Relaxed structures from a DFT study of B on C's site in SiC (P63mc); 4H polytype

They can include metastable forms, forms that only their symmetry keeps from distorting, and reference structures, such as a clean host or a free molecule. Many lattices were held, and may come from another functional. Learned potentials proposed many of the starting structures, and made any amorphous part.

A supercell with the defect (1 B, 47 C and 48 Si atoms, charge -1), relaxed in r2SCAN:
96
Lattice="9.2337 5.3311 0 -9.2337 5.3311 0 0 5.3311 10.0772" pbc="T T T"
Si -4.617 2.667 0.001
Si -1.535 2.669 0.004
Si 4.613 2.669 0.005
Si -9.23 5.333 0.003
Si -6.161 5.333 0.003
Si -3.078 5.333 0.002
Si -0.001 5.327 0.003
Si 3.078 5.327 0.003
Si 6.156 5.332 0.002
Si -1.539 7.997 0.001
Si 1.539 7.996 0
C -1.568 2.662 1.892
B 1.539 2.665 1.896
C -6.139 5.306 1.892
C -3.076 5.329 1.892
C 6.154 5.329 1.892
C -0.013 5.357 1.892
C 3.091 5.358 1.892
C -4.588 7.993 1.893
C -1.54 7.995 1.89
C 1.539 7.998 1.891
C 4.617 7.996 1.89
C -0.018 10.636 1.892
Si -0.018 1.765 2.526
Si -4.612 4.434 2.518
Si -1.533 4.438 2.517
Si 4.613 4.438 2.517
Si 1.54 4.463 2.527
Si -6.137 7.097 2.527
Si -3.069 7.106 2.517
Si -0.003 7.115 2.517
Si 3.082 7.115 2.517
Si 6.149 7.106 2.517
Si -1.544 9.764 2.518
Si 1.539 9.779 2.517
C -1.536 4.439 4.416
C 1.54 4.463 4.437
C -6.137 7.097 4.436
C -3.074 7.104 4.415
C 0 7.111 4.414
C 3.08 7.112 4.414
C 6.153 7.104 4.414
C -4.618 9.77 4.416
C -1.542 9.769 4.416
C 1.54 9.777 4.415
C 4.621 9.769 4.416
C -0.017 12.429 4.436
Si -3.075 5.329 5.037
Si 0.002 5.334 5.04
Si 3.077 5.334 5.041
Si -7.694 7.997 5.017
Si -4.615 7.992 5.043
Si -1.54 7.995 5.038
Si 1.539 8 5.036
Si 4.619 7.995 5.038
Si 7.694 7.992 5.042
Si -3.08 10.66 5.037
Si -0.004 10.664 5.041
Si 3.082 10.664 5.041
C -0.007 5.332 6.926
C -4.614 7.999 6.932
C -1.543 7.995 6.923
C 1.538 7.996 6.923
C 4.619 7.995 6.923
C -6.15 10.663 6.926
C -3.078 10.663 6.927
C -0.001 10.662 6.926
C 3.078 10.662 6.926
C 6.155 10.663 6.927
C -1.544 13.33 6.931
C 1.538 13.328 6.922
Si -1.54 6.222 7.561
Si 1.538 6.215 7.552
Si -6.158 8.886 7.556
Si -3.078 8.887 7.561
Si -0.005 8.888 7.553
Si 3.081 8.888 7.554
Si 6.153 8.887 7.561
Si -4.618 11.553 7.561
Si -1.539 11.552 7.559
Si 1.538 11.553 7.556
Si 4.615 11.552 7.559
Si 0 14.217 7.556
C 1.538 6.207 9.428
C -0.013 8.893 9.429
C 3.089 8.893 9.43
C -1.54 6.222 9.455
C -6.156 8.885 9.452
C -3.08 8.888 9.454
C 6.155 8.888 9.454
C -4.618 11.553 9.455
C -1.541 11.554 9.453
C 1.538 11.551 9.453
C 4.617 11.554 9.453
C -0.002 14.216 9.451
Si 1.538 7.997 10.063

A supercell with the defect (1 B, 47 C and 48 Si atoms, charge -1), relaxed in HSE06:
96
Lattice="9.2337 5.3311 0 -9.2337 5.3311 0 0 5.3311 10.0772" pbc="T T T"
Si -4.617 2.667 0
Si -1.535 2.669 0.004
Si 4.612 2.669 0.005
Si -9.23 5.333 0.003
Si -6.161 5.334 0.003
Si -3.078 5.333 0.002
Si 0 5.327 0.003
Si 3.078 5.327 0.003
Si 6.156 5.333 0.002
Si -1.539 7.998 0
Si 1.539 7.997 0
C -1.569 2.662 1.893
B 1.539 2.665 1.896
C -6.139 5.305 1.893
C -3.076 5.329 1.892
C 6.153 5.329 1.893
C -0.013 5.357 1.893
C 3.091 5.358 1.893
C -4.588 7.993 1.893
C -1.54 7.995 1.89
C 1.539 7.999 1.892
C 4.617 7.996 1.89
C -0.019 10.635 1.893
Si -0.019 1.764 2.526
Si -4.611 4.433 2.518
Si -1.533 4.438 2.517
Si 4.612 4.438 2.518
Si 1.54 4.465 2.527
Si -6.136 7.096 2.527
Si -3.069 7.106 2.518
Si -0.003 7.115 2.517
Si 3.082 7.116 2.517
Si 6.148 7.106 2.517
Si -1.544 9.764 2.518
Si 1.539 9.779 2.517
C -1.536 4.438 4.416
C 1.54 4.463 4.437
C -6.137 7.097 4.436
C -3.074 7.104 4.415
C 0 7.111 4.414
C 3.08 7.112 4.415
C 6.153 7.104 4.415
C -4.618 9.77 4.416
C -1.542 9.769 4.416
C 1.54 9.776 4.416
C 4.622 9.769 4.416
C -0.017 12.428 4.436
Si -3.075 5.329 5.037
Si 0.001 5.334 5.04
Si 3.077 5.334 5.04
Si -7.694 7.997 5.016
Si -4.615 7.992 5.043
Si -1.54 7.995 5.037
Si 1.539 8 5.036
Si 4.619 7.995 5.037
Si 7.693 7.992 5.042
Si -3.08 10.66 5.037
Si -0.004 10.664 5.04
Si 3.083 10.664 5.041
C -0.007 5.332 6.926
C -4.614 7.999 6.932
C -1.543 7.995 6.923
C 1.538 7.996 6.923
C 4.619 7.995 6.923
C -6.15 10.663 6.926
C -3.078 10.663 6.928
C -0.001 10.662 6.926
C 3.078 10.662 6.926
C 6.155 10.663 6.928
C -1.544 13.33 6.932
C 1.538 13.328 6.921
Si -1.541 6.222 7.561
Si 1.538 6.215 7.551
Si -6.158 8.886 7.556
Si -3.078 8.887 7.561
Si -0.005 8.888 7.553
Si 3.081 8.888 7.553
Si 6.153 8.887 7.561
Si -4.618 11.553 7.561
Si -1.539 11.552 7.559
Si 1.538 11.553 7.556
Si 4.615 11.552 7.559
Si 0 14.217 7.556
C 1.538 6.207 9.428
C -0.013 8.893 9.429
C 3.089 8.893 9.429
C -1.54 6.222 9.455
C -6.156 8.885 9.451
C -3.079 8.888 9.454
C 6.155 8.888 9.454
C -4.618 11.554 9.456
C -1.541 11.554 9.453
C 1.538 11.552 9.453
C 4.617 11.554 9.453
C -0.002 14.216 9.451
Si 1.538 7.997 10.061

A supercell with the defect (1 B, 47 C and 48 Si atoms, charge -1), relaxed in PBEsol:
96
Lattice="9.2337 5.3311 0 -9.2337 5.3311 0 0 5.3311 10.0772" pbc="T T T"
Si -4.617 2.667 0
Si -1.534 2.669 0.004
Si 4.612 2.669 0.005
Si -9.229 5.333 0.003
Si -6.161 5.334 0.003
Si -3.078 5.332 0.002
Si 0 5.326 0.003
Si 3.078 5.326 0.003
Si 6.156 5.332 0.002
Si -1.539 7.997 0
Si 1.539 7.997 0
C -1.568 2.661 1.892
B 1.539 2.665 1.897
C -6.139 5.306 1.893
C -3.075 5.328 1.893
C 6.153 5.328 1.893
C -0.012 5.357 1.893
C 3.091 5.358 1.893
C -4.588 7.993 1.894
C -1.54 7.995 1.89
C 1.539 7.999 1.892
C 4.617 7.996 1.89
C -0.019 10.635 1.893
Si -0.02 1.763 2.526
Si -4.61 4.433 2.518
Si -1.532 4.437 2.517
Si 4.612 4.438 2.518
Si 1.541 4.466 2.528
Si -6.135 7.095 2.528
Si -3.068 7.105 2.518
Si -0.003 7.116 2.517
Si 3.082 7.117 2.518
Si 6.148 7.106 2.518
Si -1.545 9.764 2.518
Si 1.539 9.779 2.517
C -1.536 4.438 4.415
C 1.54 4.463 4.436
C -6.137 7.097 4.436
C -3.074 7.104 4.415
C 0 7.111 4.414
C 3.08 7.112 4.414
C 6.154 7.104 4.414
C -4.618 9.77 4.416
C -1.542 9.769 4.415
C 1.54 9.777 4.415
C 4.622 9.769 4.415
C -0.017 12.429 4.435
Si -3.075 5.329 5.037
Si 0.001 5.335 5.04
Si 3.078 5.335 5.041
Si -7.694 7.998 5.015
Si -4.614 7.992 5.043
Si -1.54 7.995 5.037
Si 1.539 8 5.036
Si 4.619 7.995 5.037
Si 7.693 7.992 5.043
Si -3.08 10.66 5.037
Si -0.004 10.664 5.04
Si 3.083 10.664 5.041
C -0.008 5.332 6.926
C -4.614 7.999 6.932
C -1.543 7.995 6.923
C 1.538 7.996 6.923
C 4.619 7.995 6.923
C -6.15 10.664 6.926
C -3.078 10.663 6.928
C -0.001 10.662 6.926
C 3.077 10.661 6.926
C 6.154 10.663 6.928
C -1.544 13.33 6.932
C 1.538 13.328 6.919
Si -1.541 6.222 7.561
Si 1.537 6.215 7.551
Si -6.159 8.886 7.556
Si -3.078 8.888 7.561
Si -0.005 8.888 7.552
Si 3.081 8.888 7.553
Si 6.153 8.888 7.561
Si -4.618 11.553 7.561
Si -1.539 11.552 7.559
Si 1.538 11.553 7.555
Si 4.614 11.552 7.559
Si 0 14.217 7.556
C 1.538 6.207 9.428
C -0.012 8.893 9.429
C 3.088 8.892 9.43
C -1.54 6.222 9.456
C -6.156 8.886 9.451
C -3.079 8.888 9.454
C 6.155 8.888 9.454
C -4.618 11.554 9.456
C -1.541 11.553 9.453
C 1.538 11.551 9.453
C 4.617 11.554 9.453
C -0.001 14.216 9.451
Si 1.538 7.997 10.061

A supercell with the defect (1 B, 47 C and 48 Si atoms, charge -1), relaxed in RPBE:
96
Lattice="9.2337 5.3311 0 -9.2337 5.3311 0 0 5.3311 10.0772" pbc="T T T"
Si -4.617 2.667 0
Si -1.534 2.669 0.004
Si 4.612 2.669 0.005
Si -9.229 5.333 0.003
Si -6.161 5.334 0.003
Si -3.078 5.333 0.002
Si 0 5.326 0.003
Si 3.078 5.326 0.003
Si 6.156 5.332 0.002
Si -1.539 7.998 0
Si 1.539 7.997 0
C -1.568 2.661 1.893
B 1.539 2.664 1.897
C -6.139 5.306 1.893
C -3.075 5.328 1.893
C 6.153 5.328 1.893
C -0.012 5.356 1.893
C 3.09 5.358 1.893
C -4.589 7.993 1.894
C -1.54 7.995 1.89
C 1.539 7.999 1.892
C 4.617 7.996 1.89
C -0.018 10.636 1.893
Si -0.018 1.764 2.526
Si -4.611 4.433 2.518
Si -1.532 4.437 2.518
Si 4.612 4.438 2.518
Si 1.54 4.464 2.527
Si -6.137 7.096 2.527
Si -3.069 7.106 2.518
Si -0.003 7.115 2.518
Si 3.082 7.116 2.518
Si 6.148 7.106 2.518
Si -1.545 9.764 2.518
Si 1.539 9.779 2.517
C -1.536 4.438 4.415
C 1.54 4.463 4.436
C -6.137 7.097 4.435
C -3.074 7.104 4.415
C 0 7.112 4.414
C 3.08 7.112 4.414
C 6.154 7.104 4.414
C -4.618 9.77 4.415
C -1.542 9.769 4.415
C 1.54 9.777 4.415
C 4.621 9.769 4.415
C -0.017 12.429 4.435
Si -3.075 5.329 5.037
Si 0.001 5.334 5.04
Si 3.078 5.335 5.04
Si -7.694 7.998 5.015
Si -4.614 7.992 5.043
Si -1.54 7.995 5.037
Si 1.539 8 5.036
Si 4.619 7.995 5.037
Si 7.693 7.992 5.042
Si -3.08 10.66 5.037
Si -0.004 10.664 5.04
Si 3.082 10.664 5.04
C -0.008 5.332 6.926
C -4.614 7.999 6.932
C -1.543 7.995 6.923
C 1.538 7.996 6.923
C 4.619 7.995 6.923
C -6.15 10.664 6.926
C -3.078 10.663 6.928
C -0.001 10.662 6.926
C 3.077 10.662 6.926
C 6.154 10.663 6.928
C -1.544 13.33 6.932
C 1.538 13.328 6.92
Si -1.541 6.222 7.561
Si 1.538 6.215 7.551
Si -6.159 8.886 7.556
Si -3.078 8.888 7.561
Si -0.005 8.888 7.553
Si 3.081 8.888 7.554
Si 6.153 8.887 7.562
Si -4.618 11.553 7.561
Si -1.539 11.552 7.559
Si 1.538 11.553 7.556
Si 4.614 11.552 7.559
Si 0 14.217 7.556
C 1.538 6.207 9.428
C -0.012 8.893 9.429
C 3.088 8.892 9.43
C -1.54 6.222 9.455
C -6.156 8.886 9.451
C -3.079 8.888 9.454
C 6.155 8.888 9.454
C -4.618 11.554 9.456
C -1.541 11.553 9.453
C 1.538 11.551 9.453
C 4.617 11.554 9.453
C -0.001 14.216 9.451
Si 1.538 7.997 10.063
